Relaxed point defects in MgGeLi2Se4 (I-42m)

Each is one defect in a periodic cell, named by the atoms that it adds and removes. Nearby atoms may have rearranged, and its site needn't be the most stable one. Unless it was free, the lattice is the bulk crystal's, which may come from another functional.

Mg in place of one Se atom (Ge6Li12Mg7Se23, charge -3, atomic moments summing to 0.7 μB), loosely relaxed in r2SCAN:
48
Lattice="2.8685 -8.6054 -5.842 2.8685 8.6054 -5.842 8.6054 -2.8685 5.842" pbc="T T T"
Li 5.76 -2.786 -8.805
Li 5.405 2.595 -8.663
Li 8.462 -0.406 -8.614
Se 4.285 -4.287 -7.547
Se 7.002 -1.499 -7.026
Se 4.244 1.227 -7.009
Ge 5.494 -5.977 -6.241
Mg 2.896 -2.961 -5.844
Mg 8.709 -2.914 -5.675
Ge 5.717 -0.049 -5.669
Mg 2.858 2.979 -5.665
Mg 3.246 -8.189 -5.348
Se 6.986 -4.551 -4.647
Se 12.968 -4.197 -4.365
Se 7.144 1.319 -4.351
Se 4.435 4.516 -4.381
Se 4.362 -1.442 -4.31
Se 10.165 -1.425 -4.228
Mg 5.322 -6.256 -3.493
Li 8.509 -5.761 -3.035
Li 5.788 -3.054 -3.005
Li 2.795 -0.004 -2.974
Li 5.859 3.039 -3.001
Li 11.459 -2.984 -2.81
Li 8.672 -0.031 -2.831
Se 6.977 -7.258 -1.756
Se 4.285 -4.618 -1.787
Se 4.335 1.547 -1.783
Se 7.194 -1.581 -1.484
Se 9.86 -4.336 -1.404
Se 10.025 1.584 -1.407
Se 7.345 4.341 -1.434
Se 1.387 -1.138 -1.297
Se 10.22 -10.034 -1.241
Ge 2.935 -2.718 -0.167
Mg 5.718 -5.826 -0.123
Mg 5.701 0.123 -0.125
Ge 8.656 -8.59 0.005
Ge 8.529 -2.916 -0.038
Ge 8.726 3.014 0.051
Se 7.234 1.583 1.342
Se 7.17 -4.249 1.381
Se 9.823 -1.538 1.395
Se 4.293 -1.3 1.446
Se 10.086 -7.204 1.595
Li 8.432 -0.005 2.88
Li 8.703 -5.554 3.007
Li 5.87 -2.673 2.963

Ge in place of one Se atom (Ge7Li12Mg6Se23, charge -2), loosely relaxed in r2SCAN:
48
Lattice="2.8685 -8.6054 -5.842 2.8685 8.6054 -5.842 8.6054 -2.8685 5.842" pbc="T T T"
Mg 5.79 0.109 -11.428
Li 8.308 -0.525 -8.989
Li 5.196 2.572 -8.88
Li 5.671 -2.98 -8.757
Se 6.93 -1.414 -7.22
Se 4.187 1.203 -7.152
Se 4.44 -4.383 -7.136
Mg 8.891 -2.619 -5.96
Ge 5.709 0.012 -5.791
Ge 5.966 -5.542 -5.68
Mg 2.94 -2.843 -5.686
Mg 2.81 2.881 -5.716
Se 7.147 1.42 -4.556
Se 7.437 -4.081 -4.524
Se 10.216 -1.191 -4.359
Se 12.792 -4.397 -4.31
Se 4.434 -1.253 -4.251
Se 4.364 4.355 -4.348
Ge 4.811 -6.691 -3.857
Li 8.552 -5.69 -3.047
Li 5.843 -2.958 -3.023
Li 11.288 -2.934 -2.936
Li 8.565 0.004 -2.929
Li 5.781 2.889 -2.933
Li 2.816 0.084 -2.747
Se 6.753 -7.275 -2.315
Se 4.259 -4.775 -2.293
Se 7.402 4.238 -1.48
Se 9.897 -4.327 -1.383
Se 7.202 -1.55 -1.399
Se 9.958 1.54 -1.404
Se 4.298 1.603 -1.326
Se 10.077 -9.911 -1.231
Se 1.494 -1.361 -1.218
Mg 5.7 -5.848 -0.473
Ge 8.542 -8.27 -0.112
Ge 3.023 -3.043 -0.139
Ge 8.538 -2.946 -0.019
Ge 8.643 2.892 0.025
Mg 5.704 -0.011 0.149
Se 7.122 -4.376 1.221
Se 4.305 -1.643 1.509
Se 9.846 -1.612 1.457
Se 7.335 1.542 1.48
Se 9.977 -7.107 1.555
Li 8.636 -5.558 3.013
Li 5.992 -2.82 2.964
Li 8.646 -0.031 3.054

Ge in place of one Se atom (Ge7Li12Mg6Se23, charge -1, atomic moments summing to 0.6 μB), relaxed in r2SCAN:
48
Lattice="2.8685 -8.6054 -5.842 2.8685 8.6054 -5.842 8.6054 -2.8685 5.842" pbc="T T T"
Mg 5.79 0.101 -11.353
Li 8.41 -0.499 -8.891
Li 5.684 -2.982 -8.756
Li 5.168 2.688 -8.766
Se 6.933 -1.413 -7.231
Se 4.191 1.193 -7.155
Se 4.454 -4.405 -7.137
Mg 8.85 -2.673 -5.978
Mg 2.952 -2.82 -5.752
Ge 5.705 -0.003 -5.784
Ge 5.948 -5.549 -5.643
Se 7.423 -4.093 -4.494
Se 7.114 1.395 -4.509
Se 10.218 -1.191 -4.445
Se 4.384 4.361 -4.405
Se 12.783 -4.415 -4.302
Se 4.426 -1.28 -4.258
Ge 4.802 -6.654 -3.749
Li 8.585 -5.689 -3.041
Li 5.85 -2.934 -3.002
Li 11.299 -2.92 -2.953
Li 8.594 0.011 -2.944
Li 5.763 2.885 -2.919
Li 2.83 0.081 -2.767
Se 6.834 -7.241 -2.128
Se 4.232 -4.667 -2.109
Se 7.393 4.223 -1.495
Se 9.907 -4.302 -1.405
Se 7.243 -1.541 -1.427
Se 9.97 1.534 -1.416
Se 10.118 -9.984 -1.294
Se 1.429 -1.352 -1.269
Se 4.263 1.608 -1.317
Mg 5.676 -5.825 -0.348
Ge 8.608 -8.419 -0.182
Ge 2.898 -2.973 -0.17
Ge 8.555 -2.935 -0.028
Ge 8.646 2.885 0.01
Mg 5.742 0.002 0.073
Mg 11.393 -0.016 0.111
Se 7.143 -4.346 1.242
Se 9.95 -7.14 1.433
Se 4.275 -1.642 1.402
Se 9.856 -1.618 1.463
Se 7.334 1.532 1.461
Li 5.946 -2.852 2.914
Li 8.598 -5.597 2.955
Li 8.667 -0.016 3.02

Ge in place of one Li atom (Ge7Li11Mg6Se24, charge +3), loosely relaxed in r2SCAN:
48
Lattice="2.8685 -8.6054 -5.842 2.8685 8.6054 -5.842 8.6054 -2.8685 5.842" pbc="T T T"
Li 5.75 -2.931 -8.754
Li 8.752 -0.061 -8.659
Se 4.44 1.408 -7.421
Se 7.103 -1.337 -7.299
Se 4.365 -4.388 -7.223
Mg 2.968 -2.718 -5.873
Ge 11.494 -0.171 -5.855
Ge 5.895 0.036 -5.852
Ge 5.77 -5.597 -5.812
Mg 8.615 -2.879 -5.802
Ge 5.606 5.74 -5.797
Se 4.398 -1.112 -4.461
Se 7.111 1.443 -4.458
Se 4.358 4.305 -4.457
Se 12.778 -4.525 -4.376
Se 10.134 -1.319 -4.352
Se 4.361 -7.055 -4.261
Se 7.06 -4.366 -4.307
Li 5.688 -2.74 -3.072
Li 11.455 -2.938 -3.044
Ge 2.89 -5.726 -2.921
Li 8.716 -5.711 -2.942
Li 8.495 -0.013 -2.921
Li 2.801 0.117 -2.92
Li 5.676 2.828 -2.85
Li 8.611 5.631 -2.907
Li 11.438 2.907 -2.835
Se 4.192 -4.243 -1.551
Se 7.191 -1.583 -1.456
Se 9.831 1.562 -1.532
Se 10.008 -10.023 -1.408
Se 7.466 -7.291 -1.405
Se 9.979 -4.156 -1.435
Se 1.536 -1.51 -1.432
Se 7.209 4.2 -1.409
Se 4.096 1.522 -1.309
Mg 11.308 0.102 -0.073
Mg 5.909 -5.799 -0.007
Ge 8.598 -2.842 -0.033
Mg 5.728 -0.033 0.018
Ge 8.529 2.829 -0.012
Mg 11.377 5.587 0.049
Se 7.328 -4.219 1.41
Se 4.202 -1.649 1.403
Se 9.926 -1.492 1.372
Se 7.243 1.485 1.433
Se 10.041 -7.297 1.533
Li 8.608 -0.006 2.906

Ge in place of one Mg atom (Ge7Li12Mg5Se24, charge +2), relaxed in r2SCAN:
48
Lattice="2.8685 -8.6054 -5.842 2.8685 8.6054 -5.842 8.6054 -2.8685 5.842" pbc="T T T"
Li 5.761 -2.846 -8.693
Li 8.553 -0.112 -8.674
Li 5.682 2.857 -8.711
Se 4.343 -4.43 -7.308
Se 7.053 -1.389 -7.169
Se 4.421 1.334 -7.236
Ge 5.707 -5.764 -5.945
Ge 5.728 0.003 -5.788
Mg 2.882 2.878 -5.84
Mg 8.536 -2.94 -5.723
Ge 11.456 -0.036 -5.735
Ge 5.743 5.772 -5.731
Se 4.277 -7.206 -4.472
Se 12.932 -4.274 -4.477
Se 4.375 -1.334 -4.379
Se 7.102 1.373 -4.435
Se 4.383 4.447 -4.362
Se 6.925 -4.551 -4.337
Se 10.142 -1.383 -4.343
Li 2.844 0.05 -2.973
Li 8.625 -5.772 -2.924
Li 5.715 -2.823 -2.909
Li 8.613 0.049 -2.938
Li 5.764 2.878 -2.944
Li 11.508 -2.829 -2.847
Se 7.359 -7.395 -1.473
Se 9.936 -4.216 -1.487
Se 4.105 -4.094 -1.454
Se 7.282 -1.494 -1.481
Se 4.203 1.519 -1.468
Se 9.999 1.583 -1.476
Se 10.044 -10.08 -1.356
Se 1.417 -1.404 -1.358
Se 7.251 4.257 -1.421
Mg 5.735 -5.747 -0.104
Ge 8.608 -2.853 -0.077
Ge 8.632 2.895 -0.112
Mg 11.461 -5.711 -0.009
Ge 0.002 -0.004 -0.002
Mg 5.804 0.046 -0.015
Se 7.254 -4.207 1.318
Se 9.963 -7.292 1.449
Se 9.931 -1.542 1.381
Se 7.376 1.626 1.429
Se 4.225 -1.46 1.454
Li 8.567 -5.685 2.821
Li 5.745 -2.938 2.847
Li 8.637 -0.044 2.853

Mg in place of one Li atom (Ge16Li31Mg17Se64, charge +1), relaxed in r2SCAN:
128
Lattice="11.4739 11.4739 0 -11.4739 11.4739 0 0 11.4739 11.684" pbc="T T T"
Ge -2.869 8.607 0
Mg -5.721 11.47 0.006
Mg 0.002 11.478 0.005
Mg 0 17.201 0.004
Mg 5.727 17.205 0.004
Se -1.545 4.243 1.413
Se -4.205 7.265 1.427
Se 1.532 7.284 1.437
Se -7.272 9.937 1.427
Se -1.541 9.94 1.435
Se 4.198 9.94 1.437
Se -9.93 12.959 1.411
Se -4.203 13.011 1.434
Se 1.533 13.011 1.435
Se 7.272 13.005 1.441
Se -7.278 15.675 1.443
Se -1.539 15.672 1.436
Se 4.198 15.671 1.432
Se -4.204 18.741 1.436
Se 1.536 18.741 1.433
Se -1.539 21.396 1.435
Mg 0.004 2.868 2.918
Li 2.891 5.778 2.897
Li -5.735 8.606 2.917
Li -0.001 8.623 2.918
Li 5.738 8.609 2.919
Li 8.584 11.441 2.892
Li -8.567 11.453 2.94
Li -2.866 11.483 2.919
Li 2.862 11.478 2.918
Li -5.72 14.348 2.921
Li 0 14.346 2.919
Li 5.72 14.344 2.918
Li -2.861 17.214 2.918
Li 2.868 17.208 2.918
Li 8.573 17.232 2.941
Li 0.001 20.068 2.916
Se -1.331 7.065 4.395
Se -4.395 10.137 4.4
Se 1.336 10.137 4.406
Se -7.051 12.806 4.399
Se -1.326 12.805 4.404
Se 4.403 12.803 4.404
Se -10.09 15.885 4.424
Se -4.393 15.879 4.405
Se 1.336 15.876 4.403
Se 7.059 15.875 4.4
Se -7.067 18.547 4.411
Se -1.326 18.544 4.405
Se 4.403 18.544 4.401
Se -4.396 21.611 4.41
Se 1.339 21.615 4.395
Se -1.378 24.273 4.425
Mg 2.87 8.615 5.836
Ge -5.726 11.461 5.843
Ge -0.002 11.467 5.841
Ge 5.729 11.467 5.838
Mg -2.86 14.338 5.837
Mg 2.861 14.34 5.836
Ge -5.726 17.21 5.839
Ge 0.004 17.206 5.84
Ge 5.726 17.214 5.844
Mg -2.867 20.066 5.834
Mg 2.878 20.068 5.847
Mg 8.596 20.085 5.846
Mg -8.535 14.314 5.871
Mg 8.537 14.367 5.872
Ge 11.435 17.219 5.858
Ge 0.04 22.931 5.855
Se -1.332 10.128 7.277
Se -4.401 12.806 7.272
Se 1.331 12.804 7.272
Se -7.063 15.887 7.289
Se -1.335 15.875 7.273
Se 4.394 15.875 7.272
Se -10.144 18.521 7.264
Se -4.403 18.545 7.28
Se 7.07 18.539 7.273
Se 1.326 18.551 7.277
Se -7.075 21.612 7.281
Se -1.336 21.635 7.264
Se 4.398 21.617 7.274
Se -4.416 24.27 7.287
Se 1.333 24.298 7.273
Se -1.34 27.331 7.276
Li 0.003 14.345 8.74
Li -2.861 17.212 8.75
Li -2.867 11.469 8.751
Li 2.864 11.479 8.751
Li -5.725 14.344 8.763
Li 5.728 14.348 8.762
Li 2.867 17.22 8.753
Li 8.599 17.212 8.767
Li -11.473 20.072 8.758
Li -5.734 20.083 8.76
Li 0.002 20.094 8.757
Li 5.737 20.081 8.759
Li -2.868 22.958 8.771
Li 2.873 22.953 8.767
Li 0 25.819 8.782
Li 2.869 28.681 8.771
Se -1.512 13.001 10.246
Se 1.524 15.676 10.246
Se -7.262 18.739 10.241
Se 4.204 18.74 10.248
Se -1.538 18.75 10.234
Se -9.922 21.402 10.233
Se -4.198 21.413 10.242
Se 1.538 21.417 10.25
Se 7.278 21.413 10.245
Se 4.214 24.484 10.244
Se -4.207 27.146 10.245
Se 1.538 27.15 10.249
Se -1.529 30.21 10.248
Se -4.174 15.672 10.258
Se -7.284 24.48 10.259
Se -1.531 24.48 10.251
Ge 2.885 14.375 11.666
Mg 5.747 17.218 11.677
Mg 0.029 17.273 11.652
Ge 2.877 20.084 11.678
Ge 8.598 20.063 11.674
Mg 5.727 22.933 11.675
Ge -2.868 25.817 11.682
Ge 2.868 25.809 11.679
Ge 8.595 25.769 11.665
Ge 2.874 31.538 11.681
Mg -0.024 34.348 11.651

Li in place of one Mg atom (Ge16Li33Mg15Se64, charge -1), relaxed in r2SCAN:
128
Lattice="11.4739 11.4739 0 -11.4739 11.4739 0 0 11.4739 11.684" pbc="T T T"
Mg -5.737 5.736 0.002
Ge 2.871 8.604 -0.001
Ge -8.61 14.336 0.036
Ge -2.87 14.339 0
Mg -0.001 17.235 0
Ge -2.863 20.084 0.037
Se -1.558 4.214 1.42
Se -4.199 7.278 1.434
Se 1.529 7.275 1.432
Se -7.264 9.919 1.423
Se -1.537 9.941 1.431
Se 4.198 9.946 1.431
Se -9.931 13.017 1.422
Se -4.205 13.003 1.432
Se 1.53 13.006 1.433
Se 7.257 13.03 1.422
Se -7.248 15.703 1.434
Se -1.536 15.673 1.433
Se 4.192 15.671 1.434
Se -4.232 18.722 1.435
Se 1.55 18.733 1.425
Se -1.545 21.408 1.42
Li 0.006 2.863 2.867
Li -2.864 5.742 2.911
Li 2.874 5.74 2.916
Li -5.736 8.614 2.911
Li 0 8.613 2.925
Li 5.736 8.605 2.916
Li -8.609 11.488 2.868
Li -2.866 11.479 2.925
Li 2.868 11.479 2.925
Li 8.613 11.472 2.868
Li 0 14.346 2.925
Li 5.736 14.346 2.911
Li -5.736 14.355 2.915
Li -2.872 17.22 2.916
Li 2.867 17.216 2.912
Li -0.006 20.097 2.867
Se -1.337 7.075 4.408
Se -4.393 10.132 4.41
Se 1.343 10.135 4.42
Se -7.063 12.797 4.393
Se -1.334 12.813 4.42
Se 4.403 12.817 4.409
Se -10.148 15.875 4.393
Se -4.39 15.872 4.417
Se 1.346 15.874 4.409
Se 7.074 15.879 4.398
Se -1.315 18.549 4.391
Se 4.41 18.544 4.397
Se -7.076 18.552 4.417
Se -4.4 21.626 4.392
Se 1.34 21.615 4.39
Se -1.331 24.283 4.39
Ge 0 5.731 5.837
Ge -5.735 11.472 5.84
Ge 5.735 11.469 5.839
Mg -8.606 14.339 5.813
Mg 8.608 14.335 5.827
Ge -5.738 17.208 5.838
Ge 0 17.211 5.837
Ge 5.737 17.207 5.839
Mg -2.868 20.08 5.812
Mg 2.865 20.084 5.826
Ge -0.001 22.944 5.822
Ge 0.001 11.471 5.856
Mg -2.865 14.342 5.866
Mg 2.865 14.338 5.854
Mg -8.608 20.078 5.868
Mg 8.611 20.081 5.854
Se -1.337 10.14 7.288
Se -4.406 12.796 7.285
Se 1.329 12.809 7.287
Se -7.08 15.87 7.261
Se -1.324 15.882 7.284
Se 4.402 15.881 7.281
Se -10.159 18.541 7.284
Se 7.063 18.542 7.28
Se -4.403 18.553 7.26
Se 1.337 18.55 7.268
Se -7.076 21.627 7.286
Se -1.342 21.608 7.258
Se 4.397 21.609 7.269
Se -4.406 24.287 7.27
Se 1.332 24.285 7.258
Se -1.345 27.347 7.269
Li -0.005 14.344 8.806
Li 5.737 14.344 8.766
Li -5.734 14.354 8.762
Li -8.602 17.215 8.761
Li -2.874 17.219 8.759
Li 2.867 17.22 8.765
Li 8.606 17.215 8.766
Li -5.739 20.08 8.761
Li 0.002 20.087 8.753
Li 5.739 20.089 8.765
Li -8.619 22.943 8.811
Li -2.867 22.953 8.752
Li 2.867 22.954 8.752
Li 8.616 22.961 8.807
Li 0 25.819 8.753
Li 0.007 31.562 8.808
Se -4.225 15.707 10.241
Se -7.242 18.717 10.242
Se -1.524 18.747 10.246
Se 4.204 18.752 10.243
Se -4.197 21.418 10.246
Se 1.537 21.418 10.246
Se -1.528 24.479 10.247
Se 4.206 24.479 10.246
Se -4.194 27.145 10.244
Se 1.532 27.15 10.247
Se -1.537 13.018 10.252
Se 1.559 15.692 10.254
Se -9.931 21.403 10.258
Se 7.264 21.397 10.254
Se -7.256 24.5 10.254
Se -1.551 30.205 10.256
Ge -2.863 14.335 11.637
Ge -8.611 20.079 11.641
Li 0.001 11.48 11.678
Mg 0.002 17.186 11.683
Mg 5.738 17.211 11.679
Ge -2.868 20.076 11.677
Mg -5.763 22.946 11.68
Mg 0.001 22.946 11.683
Mg 5.764 22.949 11.681
Ge 2.868 25.813 11.678
